Relaxed point defects in Cu2SiBeTe4 (I-4)

Each is one defect in a periodic cell, named by the atoms that it adds and removes. Nearby atoms may have rearranged, and its site needn't be the most stable one. Unless it was free, the lattice is the bulk crystal's, which may come from another functional.

Si in place of one Te atom (Be6Cu12Si7Te23, charge -1, atomic moments summing to 0.6 μB), relaxed in r2SCAN+rVV10:
48
Lattice="2.932 -8.796 -5.7439 2.932 8.796 -5.7439 8.796 -2.932 5.7439" pbc="T T T"
Cu 5.858 -2.915 -8.61
Te 4.392 -4.465 -7.214
Te 7.395 -1.412 -7.239
Te 4.372 1.402 -7.247
Cu 2.945 -2.951 -5.751
Si 5.873 -0.023 -5.755
Cu 8.799 -2.942 -5.741
Cu 2.954 2.928 -5.748
Cu 3.051 -8.574 -5.59
Si 5.725 -6.017 -5.602
Te 7.261 -4.381 -4.299
Te 13.171 -4.334 -4.287
Te 4.446 -1.511 -4.255
Te 10.312 -1.499 -4.261
Te 7.265 1.515 -4.259
Te 4.449 4.374 -4.256
Si 4.491 -7.423 -4.221
Cu 3 -6.051 -3.047
Be 5.775 -8.688 -2.922
Cu 8.784 -5.842 -2.891
Be 5.878 -2.976 -2.899
Be 11.73 -2.944 -2.886
Cu 2.943 0.001 -2.874
Cu 8.788 0.007 -2.883
Be 5.835 2.923 -2.85
Te 4.417 -4.423 -1.57
Te 10.312 -10.206 -1.488
Te 7.281 -7.374 -1.512
Te 10.312 -4.362 -1.492
Te 7.275 -1.52 -1.497
Te 4.411 1.525 -1.46
Te 10.307 1.516 -1.492
Te 7.3 4.361 -1.504
Te 1.415 -1.445 -1.428
Si 8.79 -8.777 -0.022
Cu 5.865 -5.852 -0.01
Si 2.945 -2.946 -0.032
Si 8.806 -2.926 -0.023
Cu 5.865 0.004 -0.004
Si 8.799 2.946 0.002
Te 10.23 -7.31 1.497
Te 7.389 -4.425 1.48
Te 4.316 -1.398 1.475
Te 10.215 -1.422 1.483
Te 7.382 1.437 1.487
Cu 5.861 -2.899 2.845
Be 8.825 -5.841 2.898
Be 8.808 0.027 2.891

Si in place of one Cu atom (Be6Cu11Si7Te24, charge +3), loosely relaxed in r2SCAN+rVV10:
48
Lattice="2.932 -8.796 -5.7439 2.932 8.796 -5.7439 8.796 -2.932 5.7439" pbc="T T T"
Si 5.868 0.001 -11.462
Cu 5.891 -2.916 -8.624
Be 8.794 -0.08 -8.557
Cu 5.83 2.947 -8.624
Te 4.336 -4.411 -7.259
Te 7.35 -1.444 -7.182
Te 4.371 1.432 -7.221
Si 5.913 -5.81 -5.859
Cu 8.776 -2.976 -5.714
Si 5.847 0.004 -5.724
Cu 2.944 2.934 -5.749
Cu 8.786 2.926 -5.75
Si 5.917 5.818 -5.659
Si 11.643 0.012 -5.649
Te 7.285 1.508 -4.27
Te 4.462 -7.321 -4.238
Te 7.241 -4.39 -4.23
Te 13.123 -4.388 -4.234
Te 4.422 -1.508 -4.244
Te 10.257 -1.534 -4.223
Te 4.432 4.349 -4.246
Cu 8.793 -5.856 -2.88
Be 5.852 -2.909 -2.872
Cu 2.935 0.038 -2.885
Cu 8.769 0.007 -2.883
Be 5.875 2.921 -2.898
Be 11.651 2.925 -2.925
Cu 8.799 5.833 -2.868
Be 11.709 -2.866 -2.824
Te 10.285 -10.215 -1.498
Te 7.304 -7.384 -1.501
Te 10.302 -4.361 -1.506
Te 4.424 -4.339 -1.503
Te 1.456 -1.507 -1.505
Te 7.284 -1.501 -1.493
Te 4.471 1.495 -1.499
Te 10.323 1.477 -1.521
Te 7.268 4.353 -1.489
Si 8.775 2.872 -0.108
Cu 11.728 -5.843 -0.007
Si 8.799 -2.921 -0.034
Cu 5.899 0.007 0.016
Te 7.366 -4.421 1.45
Te 10.214 -7.27 1.475
Te 4.381 -1.403 1.513
Te 10.226 -1.429 1.457
Te 7.394 1.456 1.503
Be 8.869 0.012 2.81

Si in place of one Cu atom (Be6Cu11Si7Te24, charge +2, atomic moments summing to 0.6 μB), relaxed in r2SCAN+rVV10:
48
Lattice="2.932 -8.796 -5.7439 2.932 8.796 -5.7439 8.796 -2.932 5.7439" pbc="T T T"
Cu 5.91 -2.924 -8.607
Be 8.799 -0.056 -8.586
Cu 5.824 2.945 -8.626
Te 4.349 -4.415 -7.25
Te 7.373 -1.426 -7.199
Te 4.362 1.428 -7.222
Si 5.893 -5.827 -5.822
Cu 8.79 -2.961 -5.724
Si 5.858 0.005 -5.734
Si 11.622 0.066 -5.697
Cu 2.935 2.918 -5.732
Cu 8.792 2.917 -5.715
Si 5.954 5.773 -5.7
Te 4.437 -1.501 -4.255
Te 4.441 4.347 -4.252
Te 4.45 -7.335 -4.239
Te 7.258 -4.371 -4.248
Te 13.103 -4.4 -4.188
Te 10.273 -1.51 -4.242
Te 7.281 1.499 -4.249
Cu 8.792 -5.848 -2.884
Be 5.857 -2.921 -2.874
Cu 2.946 0.034 -2.889
Cu 8.781 0.002 -2.868
Be 5.867 2.923 -2.887
Be 11.694 2.911 -2.9
Cu 8.798 5.844 -2.863
Be 11.695 -2.874 -2.83
Te 10.186 -10.088 -1.524
Te 7.256 -7.335 -1.511
Te 4.475 -4.399 -1.508
Te 10.291 -4.347 -1.493
Te 1.569 -1.62 -1.525
Te 7.283 -1.507 -1.486
Te 4.459 1.502 -1.49
Te 10.319 1.486 -1.496
Te 7.275 4.356 -1.491
Si 8.779 2.898 -0.072
Cu 11.73 -5.838 -0.01
Si 8.785 -2.925 -0.008
Cu 5.879 -0.007 0.011
Te 10.209 -7.272 1.464
Te 7.377 -4.431 1.491
Te 4.368 -1.43 1.497
Te 10.208 -1.427 1.49
Te 7.376 1.45 1.487
Be 8.833 0.038 2.825
Si 8.777 -2.955 5.671

Si in place of one Be atom (Be5Cu12Si7Te24, charge +2), loosely relaxed in r2SCAN+rVV10:
48
Lattice="2.932 -8.796 -5.7439 2.932 8.796 -5.7439 8.796 -2.932 5.7439" pbc="T T T"
Cu 5.843 -2.932 -8.574
Te 4.361 1.424 -7.269
Te 4.336 -4.451 -7.229
Te 7.379 -1.423 -7.242
Si 5.8 -0.052 -5.8
Cu 2.935 -8.794 -5.74
Si 5.821 -5.814 -5.702
Cu 2.928 -2.937 -5.735
Cu 8.763 -2.912 -5.704
Te 4.433 -7.364 -4.255
Te 13.16 -4.358 -4.251
Te 10.31 -1.5 -4.255
Te 7.35 1.454 -4.342
Te 4.372 4.407 -4.321
Te 7.289 -4.363 -4.236
Te 4.439 -1.516 -4.249
Be 5.854 -8.78 -2.88
Cu 8.789 -5.862 -2.851
Cu 2.928 -5.844 -2.892
Be 5.877 -2.924 -2.875
Be 11.711 -2.948 -2.874
Cu 2.923 0.001 -2.909
Cu 8.805 -0.015 -2.854
Si 5.869 2.919 -2.869
Te 10.294 -10.227 -1.477
Te 7.28 -7.378 -1.488
Te 4.445 -4.352 -1.511
Te 10.305 -4.362 -1.483
Te 1.423 -1.496 -1.496
Te 7.293 -1.516 -1.482
Te 10.321 1.506 -1.502
Te 4.392 1.431 -1.406
Te 7.344 4.426 -1.41
Si 2.98 -2.891 -0.059
Si 8.792 -8.793 -0.006
Cu 5.89 -5.824 -0.025
Si 8.805 -2.939 -0.01
Cu 11.716 -0.051 -0.021
Cu 5.917 -0.025 0.041
Si 8.842 2.873 0.046
Te 10.206 -7.291 1.482
Te 7.38 -4.428 1.49
Te 4.343 -1.418 1.496
Te 10.199 -1.424 1.491
Te 7.369 1.436 1.523
Be 8.807 -5.857 2.85
Cu 5.875 -2.91 2.842
Be 8.78 -0.021 2.878

Be in place of one Cu atom (Be13Cu23Si12Te48, charge +1), relaxed in r2SCAN+rVV10:
96
Lattice="-8.796 -8.796 -5.7439 8.796 -8.796 -5.7439 5.864 -5.864 11.4879" pbc="T T T"
Te 1.472 -16.119 -9.977
Be 0.002 -14.656 -8.62
Te -1.456 -16.132 -7.266
Te 1.458 -13.18 -7.263
Te 1.514 -19.023 -7.236
Te -4.361 -13.143 -7.229
Cu -2.918 -14.656 -5.755
Cu 2.922 -14.661 -5.755
Si 5.863 -11.735 -5.752
Si 0.054 -17.585 -5.737
Si -5.868 -11.72 -5.737
Si -0.045 -11.727 -5.734
Cu 8.782 -8.789 -5.736
Te 4.455 -19.096 -4.268
Te 4.437 -13.237 -4.27
Te -4.467 -10.197 -4.252
Te 1.429 -10.247 -4.278
Te 7.283 -10.231 -4.26
Te -1.413 -7.372 -4.267
Te 4.434 -7.372 -4.26
Te 1.436 -16.074 -4.238
Te -1.442 -13.229 -4.238
Cu 2.953 -17.595 -2.873
Be 5.862 -14.664 -2.875
Be 0.002 -14.649 -2.858
Cu -2.954 -11.709 -2.861
Cu 2.954 -11.722 -2.868
Cu 8.802 -11.737 -2.876
Be 0.003 -8.806 -2.887
Be 5.871 -8.784 -2.902
Cu -2.917 -5.867 -2.876
Cu 2.931 -5.86 -2.871
Be -5.875 -8.782 -2.843
Te 4.446 -21.96 -1.508
Te -1.418 -16.081 -1.488
Te 4.443 -16.083 -1.474
Te 1.44 -13.232 -1.486
Te 7.288 -13.239 -1.489
Te -1.422 -10.213 -1.492
Te 4.463 -10.194 -1.487
Te -4.432 -7.368 -1.49
Te 1.431 -7.387 -1.501
Te -1.419 -4.348 -1.491
Cu 0.009 -17.592 -0.002
Cu 5.876 -17.597 0.005
Si -2.925 -14.66 0.001
Si 2.94 -14.653 0.007
Si 8.806 -14.653 -0.01
Cu -5.849 -11.734 -0.005
Cu 0.005 -11.728 -0.005
Cu 5.869 -11.728 0.002
Si -2.919 -8.79 -0.002
Si 2.936 -8.793 -0.001
Cu 0.011 -5.869 -0.012
Te 4.391 -19.06 1.512
Te 1.538 -16.184 1.488
Te 7.376 -16.153 1.483
Te -1.498 -13.163 1.483
Te 4.348 -13.145 1.497
Te 10.219 -13.148 1.48
Te 1.514 -10.301 1.481
Te 7.389 -10.276 1.468
Te -1.507 -7.285 1.481
Te 4.369 -7.292 1.472
Te 1.52 -4.444 1.482
Be 8.79 -17.599 2.839
Be 2.947 -17.594 2.902
Cu 0.016 -14.673 2.867
Cu 11.718 -14.669 2.867
Cu 5.865 -14.649 2.878
Be -2.925 -11.733 2.854
Be 2.923 -11.719 2.883
Be 8.813 -11.712 2.869
Cu 0.01 -8.791 2.862
Cu 5.873 -8.797 2.87
Be 2.945 -5.868 2.864
Te -1.514 -10.292 4.235
Te 4.352 -16.151 4.261
Te 10.205 -16.191 4.252
Te 1.48 -13.139 4.272
Te 7.376 -13.127 4.253
Te 4.363 -10.304 4.253
Te 10.253 -10.3 4.272
Te 1.513 -7.284 4.252
Te 4.362 -4.452 4.255
Cu 8.791 -14.659 5.733
Cu 2.913 -14.647 5.749
Si 11.736 -11.772 5.732
Si -0.006 -11.675 5.735
Si 5.868 -11.715 5.748
Cu 2.945 -8.794 5.737
Te 1.435 -10.218 7.229
Te 7.289 -10.212 7.233
Te 4.45 -7.367 7.23
Be 5.869 -8.783 8.621
Te 7.294 -7.362 10.012

Cu in place of one Be atom (Be11Cu25Si12Te48, charge -1), relaxed in r2SCAN+rVV10:
96
Lattice="-8.796 -8.796 -5.7439 8.796 -8.796 -5.7439 5.864 -5.864 11.4879" pbc="T T T"
Te 1.498 -16.164 -9.999
Cu -0.008 -14.657 -8.607
Te 1.507 -19.046 -7.256
Te -4.372 -13.141 -7.253
Te 1.493 -13.143 -7.22
Cu 2.949 -14.677 -5.766
Si 0.045 -17.603 -5.742
Si -0.049 -11.727 -5.746
Si 5.85 -11.737 -5.738
Cu 2.915 -8.799 -5.727
Cu 8.788 -8.798 -5.744
Te 4.459 -19.12 -4.257
Te 1.467 -16.13 -4.299
Te -1.467 -13.201 -4.298
Te 4.432 -13.243 -4.257
Te -4.46 -10.219 -4.265
Te 1.403 -10.243 -4.257
Te 7.276 -10.232 -4.258
Te -1.417 -7.386 -4.261
Te 4.446 -7.378 -4.251
Cu 2.949 -17.61 -2.882
Cu -0.003 -14.665 -2.873
Be 5.849 -14.671 -2.868
Cu -2.943 -11.721 -2.876
Cu 2.945 -11.727 -2.867
Cu 8.796 -11.744 -2.887
Be -5.878 -8.807 -2.879
Be -0.002 -8.817 -2.869
Be 5.877 -8.789 -2.861
Cu -2.921 -5.873 -2.878
Cu 2.928 -5.874 -2.871
Te 4.426 -21.941 -1.481
Te 4.421 -16.071 -1.476
Te 1.459 -13.199 -1.451
Te 7.285 -13.247 -1.495
Te -1.426 -10.236 -1.483
Te 4.446 -10.205 -1.49
Te -4.427 -7.398 -1.509
Te 1.424 -7.391 -1.488
Te 7.304 -7.389 -1.476
Te -1.431 -4.358 -1.481
Cu 5.851 -17.586 0.003
Si 8.795 -14.655 0.003
Si 2.933 -14.61 0.006
Cu -5.849 -11.74 -0.011
Cu 0.006 -11.732 0.021
Cu 5.869 -11.727 -0.004
Si -2.93 -8.812 -0.005
Si 2.932 -8.802 0.01
Cu 0.001 -5.875 -0.002
Cu 5.849 -5.855 -0.025
Si 2.927 -2.937 -0.004
Te 4.342 -19.018 1.493
Te 1.517 -16.155 1.472
Te 7.38 -16.169 1.487
Te -1.523 -13.18 1.479
Te 4.375 -13.145 1.508
Te 10.207 -13.144 1.488
Te 1.508 -10.293 1.511
Te 7.376 -10.29 1.484
Te -1.524 -7.294 1.485
Te 4.361 -7.293 1.482
Te 1.517 -4.456 1.479
Be 2.921 -17.575 2.863
Be 8.783 -17.603 2.882
Cu -0.002 -14.669 2.869
Cu 5.884 -14.656 2.871
Cu 11.7 -14.647 2.891
Be -2.925 -11.752 2.867
Be 2.925 -11.74 2.878
Be 8.789 -11.711 2.873
Cu -0.019 -8.791 2.886
Cu 5.841 -8.804 2.888
Be 2.943 -5.87 2.873
Te 4.357 -16.149 4.226
Te 10.202 -16.176 4.268
Te 1.492 -13.156 4.258
Te 7.381 -13.142 4.262
Te -1.521 -10.317 4.263
Te 4.334 -10.323 4.265
Te 10.218 -10.296 4.259
Te 1.502 -7.28 4.257
Te 7.329 -7.331 4.3
Te 4.371 -4.466 4.262
Cu 2.928 -14.664 5.739
Si -0.007 -11.733 5.748
Si 5.857 -11.733 5.742
Si 11.715 -11.72 5.749
Cu 2.92 -8.795 5.752
Cu 8.778 -8.808 5.767
Si 5.854 -5.92 5.753
Te 1.411 -10.232 7.238
Te 7.265 -10.242 7.247
Te 4.405 -7.372 7.267
Be 5.847 -8.8 8.62
Te 7.28 -7.381 9.999
